Relaxed point defects in Ca4Zr3O10 (Pbca)

Each is one defect in a periodic cell, named by the atoms that it adds and removes. Nearby atoms may have rearranged, and its site needn't be the most stable one. Unless it was free, the lattice is the bulk crystal's, which may come from another functional.

One O vacancy (Ca64O159Zr48, charge +2), loosely relaxed in r2SCAN:
271
Lattice="0 11.5823 0 -11.2293 5.7911 0 0 0 27.8279" pbc="T T T"
Zr -5.615 5.788 0
O -1.131 1.708 0.465
O -7.298 4.61 0.458
O -1.682 4.605 0.465
O -6.742 7.506 0.465
O -1.129 7.5 0.455
O -7.301 10.404 0.458
O -1.685 10.399 0.454
O -6.74 13.298 0.45
Ca -5.695 3.196 1.944
Ca -0.071 3.197 1.941
Ca -0.064 8.958 1.941
Ca -2.746 11.876 1.949
O -3.413 2.659 2.005
O -10.622 5.533 1.987
O -5.017 5.55 2.013
Ca -8.352 6.086 1.957
Ca -2.741 6.084 1.962
O -3.405 8.44 2.003
O -9.025 8.452 1.998
Ca -5.674 8.986 1.958
O -10.63 11.345 1.999
O -5.016 11.344 1.996
Ca -8.355 11.879 1.962
O -9.018 14.24 1.994
O -1.073 1.793 3.601
O -7.331 4.676 3.579
O -1.714 4.672 3.585
O -6.697 7.578 3.582
O -1.085 7.568 3.583
O -7.329 10.46 3.582
O -1.722 10.461 3.563
O -6.697 13.363 3.571
Zr -2.841 2.902 3.995
Zr -5.615 5.786 4.022
Zr -8.418 8.679 3.988
Zr -2.811 8.674 4.011
Zr -11.224 11.583 4.001
Zr -5.607 11.58 4.003
Zr -8.413 14.468 4.001
Zr -11.223 17.318 3.969
O -9.558 6.982 4.423
O -4.484 9.882 4.45
O -9.538 12.77 4.439
O -4.487 4.095 4.502
O -3.932 6.984 4.482
O -10.106 9.872 4.458
O -3.928 12.779 4.463
O -10.106 15.658 4.453
Ca -0.075 2.519 5.614
Ca -8.409 5.471 5.808
Ca -2.747 5.463 5.823
Ca -5.651 8.378 5.778
Ca -0.035 8.365 5.791
Ca -8.378 11.26 5.782
Ca -2.761 11.267 5.802
Ca -5.664 14.143 5.815
O -2.194 3.146 5.983
O -6.213 6.088 5.999
O -0.536 6.052 6.006
O -7.913 8.943 6.011
O -2.238 8.964 5.993
O -6.174 11.839 5.985
O -0.538 11.854 5.971
O -7.869 14.745 5.987
O -5.064 3.17 7.921
O -9.024 6.131 7.924
O -3.355 6.067 7.934
O -5.112 8.906 7.932
O -8.962 11.78 7.911
O -3.378 11.839 7.921
O -10.663 14.668 7.936
Ca -2.853 2.578 8.052
Ca -5.567 5.477 8.071
Ca -8.165 8.292 8.117
Ca -2.848 8.387 8.087
Ca -5.577 11.235 8.072
Ca -8.443 14.116 8.068
Ca -11.213 17.008 8.056
Ca -11.205 11.523 8.155
O -1.505 4.142 9.205
O -1.093 1.304 9.296
O -7.323 4.089 9.45
O -1.652 9.927 9.428
O -6.731 12.757 9.447
O -6.731 6.977 9.474
O -1.161 7.044 9.528
O -7.269 9.857 9.522
Zr -8.433 5.777 9.899
Zr -2.794 5.772 9.891
Zr -5.555 8.68 9.945
Zr -8.393 11.558 9.894
Zr -2.789 11.609 9.882
Zr -11.225 14.513 9.928
Zr -5.62 14.466 9.88
Zr -0.099 2.906 10.143
O -9.557 7.648 10.241
O -10.165 10.43 10.2
O -4.48 4.637 10.344
O -4.471 10.454 10.335
O -9.537 13.32 10.338
O -3.883 13.371 10.334
O -3.874 7.532 10.36
O -10.145 16.276 10.36
O -0.726 2.616 11.944
O -2.159 5.469 11.889
O -7.846 5.585 11.901
O -6.187 8.424 11.923
O -0.589 8.478 11.93
O -7.84 11.326 11.905
O -2.195 11.367 11.901
Ca -11.136 11.924 11.937
O -6.2 14.245 11.907
Ca -3.019 3.195 12.028
Ca -5.551 6.064 11.95
Ca -8.431 8.952 11.952
Ca -2.855 8.998 11.964
Ca -5.549 11.872 11.955
Ca -8.48 14.759 11.963
Ca -11.161 6.009 12.057
O -4.478 4.584 13.447
O -9.588 7.477 13.393
O -3.916 7.485 13.443
O -10.11 10.359 13.382
O -4.477 10.385 13.437
O -9.557 13.27 13.437
O -3.968 13.267 13.475
O -10.08 16.161 13.479
Zr -8.419 5.79 13.933
Zr -2.79 5.774 13.913
Zr -5.592 8.668 13.93
Zr -8.44 11.549 13.92
Zr -2.809 11.572 13.927
Zr -11.222 14.458 13.944
Zr -5.647 14.459 13.939
Zr -11.216 8.677 13.988
O -7.332 4.035 14.343
O -1.094 6.918 14.342
O -7.317 9.809 14.334
O -1.699 9.825 14.347
O -6.744 12.713 14.346
O -1.094 1.131 14.353
O -1.693 4.026 14.382
O -6.717 6.93 14.357
Ca -2.763 2.596 15.94
O -5.032 3.135 15.904
Ca -5.67 5.496 15.93
Ca -0.086 5.495 15.948
O -3.391 6.018 15.893
O -9.03 6.05 15.901
Ca -8.32 8.386 15.945
Ca -2.737 8.381 15.927
O -10.602 8.927 15.909
O -5.01 8.922 15.906
Ca -5.685 11.283 15.922
Ca -0.071 11.272 15.939
O -9.036 11.798 15.897
O -3.406 11.813 15.904
Ca -8.362 14.162 15.927
O -10.629 14.705 15.916
O -1.105 1.151 17.476
O -7.328 4.043 17.47
O -1.698 4.043 17.477
O -6.725 6.946 17.471
O -1.111 6.942 17.48
O -7.311 9.839 17.476
O -1.702 9.836 17.473
O -6.729 12.732 17.466
Zr -5.627 2.91 17.937
Zr -8.424 5.806 17.937
Zr -2.811 5.803 17.937
Zr -5.61 8.703 17.944
Zr -0.003 8.7 17.947
Zr -8.427 11.594 17.937
Zr -2.808 11.596 17.938
Zr -0.002 2.906 17.956
O -4.515 4.634 18.334
O -3.914 7.526 18.342
O -9.531 13.316 18.344
O -3.917 13.322 18.332
O -10.127 16.216 18.343
O -9.531 7.527 18.36
O -10.125 10.42 18.353
O -4.506 10.422 18.352
Ca -0.034 0.33 19.754
Ca -2.783 3.227 19.751
Ca -5.648 6.124 19.751
Ca -0.038 6.123 19.753
Ca -8.385 9.021 19.755
Ca -2.776 9.021 19.752
Ca -5.649 11.916 19.751
Ca -8.393 14.812 19.75
O -0.565 2.641 19.906
O -7.863 5.538 19.897
O -2.256 5.534 19.899
O -6.17 8.431 19.902
O -0.56 8.432 19.906
O -7.864 11.33 19.897
O -2.251 11.332 19.9
O -6.176 14.224 19.899
O -3.374 2.633 21.842
O -10.666 5.528 21.842
O -5.056 5.528 21.843
O -8.984 8.424 21.842
O -3.37 8.423 21.841
O -10.668 11.319 21.841
O -5.054 11.319 21.84
O -8.984 14.216 21.84
Ca -5.584 3.225 22.016
Ca -8.457 6.121 22.014
Ca -2.846 6.12 22.015
Ca -11.194 9.015 22.019
Ca -5.579 9.015 22.018
Ca -8.458 11.913 22.014
Ca -2.844 11.912 22.016
Ca -11.194 14.806 22.02
O -1.118 1.718 23.383
O -7.31 4.615 23.385
O -1.695 4.613 23.382
O -6.731 7.51 23.386
O -1.117 7.509 23.385
O -7.309 10.405 23.382
O -1.694 10.404 23.382
O -6.732 13.301 23.383
Zr -0.003 0.008 23.814
Zr -2.809 2.904 23.815
Zr -5.618 5.799 23.817
Zr -0.004 5.798 23.815
Zr -8.422 8.696 23.816
Zr -2.808 8.695 23.816
Zr -5.618 11.591 23.814
Zr -8.423 14.487 23.816
O -4.52 4.026 24.263
O -9.523 6.924 24.261
O -3.907 6.922 24.259
O -10.134 9.818 24.26
O -4.519 9.818 24.26
O -9.523 12.714 24.26
O -3.907 12.713 24.26
O -10.136 15.608 24.259
O -2.209 3.131 25.836
Ca -8.487 5.492 25.837
Ca -2.878 5.491 25.836
O -6.213 6.026 25.838
O -0.604 6.022 25.833
Ca -11.163 8.385 25.834
Ca -5.549 8.384 25.836
O -7.823 8.923 25.834
O -2.212 8.919 25.834
Ca -8.489 11.283 25.836
Ca -2.879 11.278 25.837
O -6.215 11.816 25.832
O -0.606 11.819 25.831
Ca -11.168 14.172 25.832
Ca -5.551 14.176 25.84
O -7.822 14.715 25.831
O -4.506 4.045 27.39
O -9.537 6.943 27.382
O -3.92 6.94 27.385
O -10.123 9.834 27.385
O -4.508 9.834 27.386
O -9.537 12.733 27.381
O -3.918 12.732 27.387
O -10.123 15.624 27.375
Zr -2.808 2.889 27.818
Zr -0.002 5.783 27.818
Zr -8.422 8.682 27.821
Zr -2.811 8.68 27.823
Zr -5.619 11.576 27.821
Zr -0.003 11.573 27.813
Zr -8.424 14.472 27.818

One O vacancy (Ca64O159Zr48, charge +1, atomic moments summing to 0.3 μB), loosely relaxed in r2SCAN:
271
Lattice="0 11.5823 0 -11.2293 5.7911 0 0 0 27.8279" pbc="T T T"
Zr -5.614 5.787 -0.002
Zr -8.422 8.684 -0.002
O -1.122 7.513 0.449
O -1.692 10.411 0.447
O -6.734 13.308 0.447
O -1.119 1.724 0.459
O -7.304 4.621 0.451
O -1.688 4.617 0.456
O -6.734 7.515 0.453
O -7.309 10.414 0.451
O -3.412 2.655 1.998
Ca -5.689 3.196 1.963
Ca -0.064 3.198 1.968
O -10.625 5.542 1.989
O -5.014 5.551 1.998
Ca -8.353 6.088 1.969
Ca -2.74 6.088 1.972
O -9.021 8.447 1.997
O -3.408 8.446 1.995
Ca -5.679 8.985 1.969
Ca -0.066 8.973 1.957
O -10.631 11.348 1.997
O -5.017 11.34 1.994
Ca -8.355 11.879 1.976
Ca -2.747 11.877 1.96
O -9.021 14.237 1.992
O -1.074 1.788 3.599
O -7.327 4.665 3.566
O -1.713 4.666 3.575
O -6.705 7.564 3.57
O -1.089 7.562 3.568
O -7.328 10.452 3.575
O -1.717 10.456 3.558
O -6.704 13.352 3.564
Zr -2.824 2.89 4.001
Zr -5.615 5.784 4.012
Zr -8.419 8.675 4.006
Zr -2.809 8.674 4.009
Zr -11.227 11.578 4.01
Zr -5.613 11.573 4.009
Zr -8.418 14.466 4.005
Zr -11.227 17.343 3.99
O -9.55 6.975 4.437
O -10.115 9.861 4.444
O -4.494 9.868 4.448
O -9.533 12.76 4.443
O -10.111 15.654 4.443
O -4.497 4.078 4.463
O -3.922 6.97 4.456
O -3.926 12.765 4.451
Ca -0.052 2.542 5.728
Ca -8.396 5.467 5.81
Ca -2.763 5.457 5.82
Ca -5.647 8.359 5.806
Ca -0.032 8.365 5.808
Ca -8.392 11.245 5.811
Ca -2.77 11.257 5.811
Ca -5.655 14.144 5.816
O -2.225 3.148 5.979
O -6.187 6.06 5.987
O -0.555 6.06 5.995
O -7.874 8.936 6
O -2.239 8.955 5.984
O -6.182 11.84 5.983
O -0.554 11.841 5.974
O -7.861 14.744 5.983
O -5.058 3.162 7.925
O -8.989 6.062 7.927
O -3.368 6.058 7.929
O -5.06 8.937 7.926
O -8.977 11.84 7.919
O -3.378 11.843 7.923
O -10.662 14.72 7.931
Ca -2.841 2.569 8.068
Ca -5.58 5.467 8.079
Ca -8.372 8.325 8.111
Ca -2.836 8.37 8.084
Ca -5.58 11.246 8.077
Ca -11.202 11.363 8.12
Ca -8.448 14.149 8.078
Ca -11.2 17.044 8.075
O -1.595 4.119 9.321
O -1.121 1.243 9.378
O -6.743 6.985 9.448
O -1.671 9.898 9.445
O -7.309 4.081 9.472
O -1.133 7.005 9.48
O -7.293 9.861 9.473
O -6.727 12.758 9.46
Zr -8.427 5.781 9.903
Zr -2.801 5.782 9.894
Zr -5.593 8.679 9.908
Zr -8.404 11.57 9.888
Zr -2.8 11.592 9.89
Zr -11.226 14.492 9.91
Zr -5.613 14.466 9.892
Zr -0.061 2.896 10.034
O -4.489 4.644 10.35
O -3.893 7.544 10.349
O -9.535 7.6 10.292
O -10.153 10.44 10.261
O -4.498 10.453 10.339
O -9.525 13.336 10.346
O -3.895 13.356 10.351
O -10.136 16.257 10.365
O -0.66 2.637 11.911
O -2.178 5.513 11.903
O -7.825 5.569 11.913
Ca -5.54 6.081 11.943
O -6.197 8.437 11.917
O -0.599 8.463 11.923
Ca -8.452 8.969 11.94
Ca -2.87 8.994 11.944
O -7.833 11.332 11.906
O -2.201 11.354 11.91
Ca -11.143 11.91 11.928
Ca -5.547 11.877 11.939
O -6.206 14.24 11.917
Ca -8.482 14.77 11.947
Ca -2.96 3.197 11.997
Ca -11.163 6.044 12.008
O -4.48 4.598 13.448
O -9.563 7.495 13.416
O -3.92 7.499 13.449
O -10.108 10.384 13.408
O -4.487 10.4 13.448
O -9.549 13.289 13.446
O -3.945 13.29 13.476
O -10.096 16.184 13.475
Zr -8.416 5.79 13.924
Zr -2.793 5.782 13.914
Zr -5.603 8.679 13.92
Zr -8.43 11.566 13.915
Zr -2.807 11.575 13.92
Zr -11.227 14.465 13.928
Zr -5.633 14.467 13.929
Zr -11.216 8.682 13.954
O -1.096 1.14 14.349
O -7.312 9.828 14.35
O -7.319 4.045 14.361
O -1.692 4.034 14.369
O -6.722 6.943 14.367
O -1.102 6.932 14.361
O -1.696 9.834 14.358
O -6.737 12.727 14.358
Ca -2.756 2.596 15.922
O -5.024 3.135 15.91
Ca -5.672 5.494 15.921
Ca -0.075 5.496 15.934
O -9.025 6.042 15.907
O -3.397 6.022 15.902
Ca -8.329 8.384 15.929
Ca -2.739 8.383 15.915
O -10.611 8.925 15.903
O -5.012 8.924 15.908
Ca -5.68 11.283 15.912
Ca -0.066 11.273 15.92
O -9.03 11.807 15.902
O -3.404 11.817 15.908
Ca -8.36 14.168 15.918
O -10.63 14.708 15.914
O -1.098 1.143 17.477
O -7.327 4.036 17.479
O -1.702 4.036 17.478
O -6.718 6.937 17.479
O -1.103 6.933 17.486
O -7.316 9.83 17.481
O -1.707 9.827 17.48
O -6.719 12.724 17.475
Zr -5.62 2.908 17.935
Zr 0 2.905 17.943
Zr -8.424 5.804 17.934
Zr -2.81 5.801 17.934
Zr -5.608 8.702 17.938
Zr -0.001 8.699 17.938
Zr -8.424 11.593 17.933
Zr -2.806 11.595 17.933
O -4.51 4.629 18.347
O -3.916 13.317 18.344
O -9.531 7.524 18.36
O -3.915 7.522 18.351
O -10.123 10.418 18.352
O -4.503 10.419 18.356
O -9.531 13.313 18.35
O -10.122 16.21 18.351
Ca -0.033 0.33 19.748
Ca -2.778 3.227 19.747
Ca -5.649 6.124 19.746
Ca -0.036 6.124 19.747
Ca -8.383 9.02 19.747
Ca -2.772 9.021 19.746
Ca -5.649 11.914 19.746
Ca -8.389 14.811 19.745
O -0.562 2.64 19.903
O -7.863 5.537 19.901
O -2.251 5.532 19.902
O -6.17 8.432 19.904
O -0.558 8.431 19.906
O -7.864 11.328 19.9
O -2.247 11.33 19.902
O -6.174 14.221 19.903
O -3.372 2.634 21.842
O -10.666 5.528 21.841
O -5.053 5.528 21.841
O -8.984 8.425 21.84
O -3.369 8.424 21.84
O -10.668 11.32 21.841
O -5.053 11.32 21.841
O -8.984 14.216 21.84
Ca -5.582 3.224 22.014
Ca -8.457 6.121 22.013
Ca -2.844 6.121 22.013
Ca -11.194 9.016 22.015
Ca -5.578 9.015 22.015
Ca -8.458 11.913 22.013
Ca -2.843 11.912 22.013
Ca -11.194 14.805 22.017
O -1.117 1.717 23.38
O -7.309 4.613 23.381
O -1.694 4.612 23.383
O -6.731 7.508 23.382
O -1.117 7.508 23.382
O -7.309 10.404 23.38
O -1.694 10.403 23.381
O -6.732 13.299 23.381
Zr -0.002 0.007 23.815
Zr -2.808 2.903 23.816
Zr -5.617 5.798 23.816
Zr -0.003 5.799 23.816
Zr -8.421 8.695 23.815
Zr -2.808 8.695 23.815
Zr -5.617 11.59 23.815
Zr -8.422 14.486 23.815
O -4.521 4.023 24.261
O -9.52 6.921 24.259
O -3.904 6.919 24.257
O -10.136 9.814 24.258
O -4.522 9.814 24.258
O -9.519 12.711 24.258
O -3.904 12.71 24.26
O -10.137 15.605 24.258
O -2.207 3.13 25.834
Ca -8.488 5.491 25.842
Ca -2.876 5.489 25.841
O -6.215 6.026 25.833
O -0.602 6.025 25.832
Ca -11.161 8.384 25.841
Ca -5.55 8.384 25.843
O -7.823 8.923 25.832
O -2.209 8.922 25.83
Ca -8.49 11.281 25.844
Ca -2.877 11.279 25.843
O -6.217 11.817 25.831
O -0.604 11.82 25.831
Ca -11.166 14.174 25.841
Ca -5.551 14.175 25.846
O -7.822 14.715 25.83
O -4.5 4.052 27.377
O -3.923 6.949 27.374
O -9.539 6.951 27.375
O -10.117 9.843 27.379
O -4.503 9.843 27.377
O -9.54 12.742 27.373
O -3.921 12.737 27.382
O -10.117 15.635 27.372
Zr -2.806 2.891 27.824
Zr -0.001 5.787 27.825
Zr -2.809 8.681 27.823
Zr -5.619 11.578 27.823
Zr -0.003 11.578 27.821
Zr -8.424 14.474 27.822

One Ca vacancy (Ca63O160Zr48, charge -2), loosely relaxed in r2SCAN:
271
Lattice="0 11.5823 0 -11.2293 5.7911 0 0 0 27.8279" pbc="T T T"
Zr -5.601 5.775 0.01
Zr -8.415 14.464 0.002
O -1.127 1.69 0.459
O -7.281 4.585 0.503
O -1.676 4.592 0.477
O -6.745 7.481 0.489
O -1.138 7.489 0.473
O -7.289 10.376 0.495
O -1.68 10.384 0.482
O -6.743 13.275 0.496
Ca -0.058 3.188 1.936
Ca -0.07 8.97 1.95
O -3.403 2.641 2.007
Ca -5.675 3.185 1.96
O -10.622 5.533 2.009
O -4.993 5.542 2.02
Ca -8.352 6.083 1.958
Ca -2.725 6.092 1.953
O -9.026 8.432 2.018
O -3.412 8.445 2.008
Ca -5.684 8.981 1.957
O -10.628 11.34 2.016
O -5.007 11.337 2.009
Ca -8.359 11.874 1.952
Ca -2.737 11.874 1.955
O -9.027 14.232 2.015
O -1.08 1.776 3.574
O -7.33 4.671 3.586
O -1.721 4.673 3.583
O -6.697 7.566 3.585
O -1.088 7.566 3.579
O -7.332 10.461 3.581
O -1.718 10.462 3.581
O -6.698 13.36 3.585
Zr -2.803 2.883 4.006
Zr -5.608 5.779 4.013
Zr -8.422 8.674 4.009
Zr -2.81 8.676 4.008
Zr -11.225 11.569 4.01
Zr -5.611 11.572 4.007
Zr -8.422 14.466 4.012
Zr -11.224 17.361 4.006
O -4.488 4.078 4.472
O -9.542 6.975 4.474
O -3.926 6.979 4.475
O -10.103 9.874 4.473
O -4.491 9.873 4.469
O -9.544 12.77 4.475
O -3.925 12.767 4.466
O -10.103 15.665 4.477
Ca -0.032 2.558 5.809
Ca -8.385 5.455 5.813
Ca -2.771 5.454 5.812
Ca -5.649 8.352 5.811
Ca -0.035 8.352 5.813
Ca -8.386 11.246 5.812
Ca -2.773 11.248 5.811
Ca -5.647 14.142 5.812
O -2.237 3.152 5.99
O -6.18 6.051 5.995
O -0.57 6.054 5.994
O -7.852 8.947 5.994
O -2.239 8.95 5.992
O -6.18 11.842 5.991
O -0.569 11.842 5.99
O -7.85 14.739 5.995
O -5.048 3.15 7.925
O -8.986 6.04 7.925
O -3.371 6.046 7.923
O -10.661 8.942 7.917
O -5.051 8.94 7.923
O -8.984 11.839 7.923
O -3.374 11.835 7.923
O -10.665 14.732 7.926
Ca -2.838 2.556 8.078
Ca -5.582 5.453 8.081
Ca -8.454 8.346 8.079
Ca -2.84 8.349 8.078
Ca -11.194 11.245 8.079
Ca -5.582 11.243 8.079
Ca -8.454 14.141 8.08
Ca -11.198 17.034 8.077
O -1.115 1.17 9.449
O -1.691 4.068 9.45
O -7.307 4.065 9.458
O -6.728 6.959 9.46
O -1.11 6.961 9.463
O -7.309 9.857 9.457
O -1.694 9.856 9.458
O -6.725 12.753 9.458
Zr 0 2.88 9.887
Zr -8.422 5.776 9.895
Zr -2.805 5.777 9.891
Zr -5.616 8.672 9.892
Zr 0 8.675 9.896
Zr -8.419 11.57 9.892
Zr -2.807 11.569 9.892
Zr -5.613 14.465 9.894
O -4.517 4.656 10.341
O -9.513 7.554 10.335
O -3.901 7.553 10.338
O -10.132 10.448 10.333
O -4.52 10.447 10.336
O -9.516 13.344 10.343
O -3.9 13.344 10.344
O -10.134 16.239 10.347
O -0.605 2.653 11.891
Ca -2.871 3.196 11.936
O -7.814 5.541 11.908
O -2.204 5.551 11.905
Ca -11.167 6.09 11.94
Ca -5.544 6.09 11.928
O -6.223 8.441 11.904
O -0.604 8.444 11.913
Ca -8.49 8.989 11.923
Ca -2.875 8.985 11.926
O -7.814 11.343 11.905
O -2.206 11.333 11.905
Ca -11.161 11.881 11.92
Ca -5.546 11.882 11.925
O -6.219 14.235 11.908
Ca -8.489 14.774 11.932
O -4.496 4.616 13.442
O -9.544 7.504 13.424
O -3.933 7.509 13.428
O -10.104 10.409 13.417
O -4.495 10.404 13.429
O -9.544 13.304 13.443
O -3.93 13.303 13.441
O -10.111 16.197 13.453
Zr -8.42 5.789 13.905
Zr -2.81 5.79 13.906
Zr -11.225 8.688 13.899
Zr -5.615 8.684 13.904
Zr -0.001 8.677 13.917
Zr -8.424 11.578 13.907
Zr -2.813 11.576 13.908
Zr -5.616 14.474 13.91
O -1.107 1.145 14.314
O -1.707 4.04 14.327
O -7.318 9.835 14.344
O -6.724 12.732 14.348
O -7.314 4.044 14.353
O -6.724 6.942 14.351
O -1.111 6.939 14.356
O -1.7 9.837 14.357
Ca -2.735 2.593 15.895
O -5.012 3.131 15.895
Ca -5.69 5.487 15.915
Ca -0.072 5.488 15.922
O -9.024 6.023 15.89
O -3.422 6.043 15.883
Ca -8.359 8.387 15.911
Ca -2.739 8.391 15.923
O -10.613 8.937 15.852
O -5.008 8.936 15.881
Ca -5.687 11.288 15.912
Ca -0.069 11.276 15.879
O -9.024 11.832 15.89
O -3.421 11.825 15.888
Ca -8.361 14.181 15.914
O -10.637 14.718 15.905
O -1.119 1.152 17.368
O -1.698 4.079 17.422
O -7.314 9.853 17.443
O -7.323 4.04 17.466
O -6.72 6.947 17.462
O -1.111 6.946 17.465
O -1.709 9.841 17.476
O -6.713 12.738 17.47
Zr -5.601 2.915 17.933
Zr -0.014 2.899 17.919
Zr -8.434 5.809 17.923
Zr -2.82 5.807 17.911
Zr -5.615 8.717 17.914
Zr -8.428 11.604 17.925
Zr -2.792 11.619 17.922
Zr -0.009 8.707 17.951
O -4.538 4.665 18.304
O -9.511 7.538 18.305
O -3.906 7.553 18.313
O -10.12 10.431 18.302
O -4.507 10.445 18.317
O -9.527 13.332 18.333
O -3.893 13.346 18.35
O -10.132 16.224 18.37
Ca -0.072 6.06 19.74
Ca -5.646 6.152 19.731
Ca -5.644 11.917 19.742
Ca -8.381 14.826 19.728
Ca -0.025 0.387 19.823
O -0.589 2.602 19.777
Ca -2.71 3.236 19.811
Ca -8.427 9.031 19.75
Ca -2.795 9.041 19.759
O -7.85 5.54 19.88
O -2.307 5.556 19.89
O -0.584 8.411 19.898
O -6.154 8.462 19.865
O -7.867 11.341 19.889
O -2.254 11.354 19.894
O -6.167 14.231 19.895
O -3.429 2.646 21.848
O -8.611 8.352 21.82
O -3.418 8.419 21.845
O -5.08 11.314 21.842
O -10.669 11.703 21.847
O -8.888 14.289 21.849
O -10.632 17.015 21.838
O -5.113 5.579 21.854
Ca -5.615 3.252 22.034
Ca -8.442 6.073 22.011
Ca -2.877 6.139 22.023
Ca -5.678 8.999 22.028
Ca -2.858 11.928 22.029
Ca -8.434 11.974 22.011
Ca -11.146 14.663 22.035
O -1.703 10.393 23.355
O -7.349 10.459 23.441
O -6.732 13.319 23.403
O -1.227 1.617 23.46
O -7.323 4.653 23.46
O -1.821 4.747 23.529
O -1.136 7.533 23.495
O -6.662 7.578 23.601
Zr -0.005 5.714 23.748
Zr -0.01 0.011 23.759
Zr -2.753 2.927 23.767
Zr -8.484 8.709 23.769
Zr -2.815 8.703 23.814
Zr -5.626 11.596 23.829
Zr -5.619 5.81 23.862
Zr -8.424 14.489 23.861
O -9.546 6.945 24.246
O -4.527 4.035 24.264
O -3.912 6.939 24.289
O -4.521 9.851 24.28
O -9.549 12.763 24.283
O -3.958 12.76 24.282
O -10.124 15.618 24.286
O -10.076 9.902 24.373
O -2.208 3.115 25.842
Ca -8.499 5.499 25.813
Ca -2.828 5.49 25.786
Ca -11.159 8.363 25.815
Ca -5.596 8.384 25.79
O -2.223 8.955 25.845
Ca -8.52 11.267 25.795
Ca -2.852 11.323 25.799
O -0.564 11.783 25.84
Ca -11.183 14.142 25.778
Ca -5.508 14.171 25.814
O -6.219 5.998 25.882
O -0.565 6.028 25.854
O -7.848 8.916 25.862
O -6.233 11.82 25.854
O -7.792 14.724 25.864
O -4.516 4.012 27.419
O -9.52 6.912 27.402
O -3.898 6.914 27.402
O -10.149 9.792 27.439
O -4.531 9.81 27.407
O -9.502 12.698 27.425
O -3.912 12.712 27.393
O -10.127 15.589 27.401
Zr -2.801 2.887 27.82
Zr -8.418 8.672 27.82
Zr -2.82 8.678 27.813
Zr -11.227 11.572 27.815
Zr -5.621 11.566 27.822
Zr -11.226 17.341 27.815
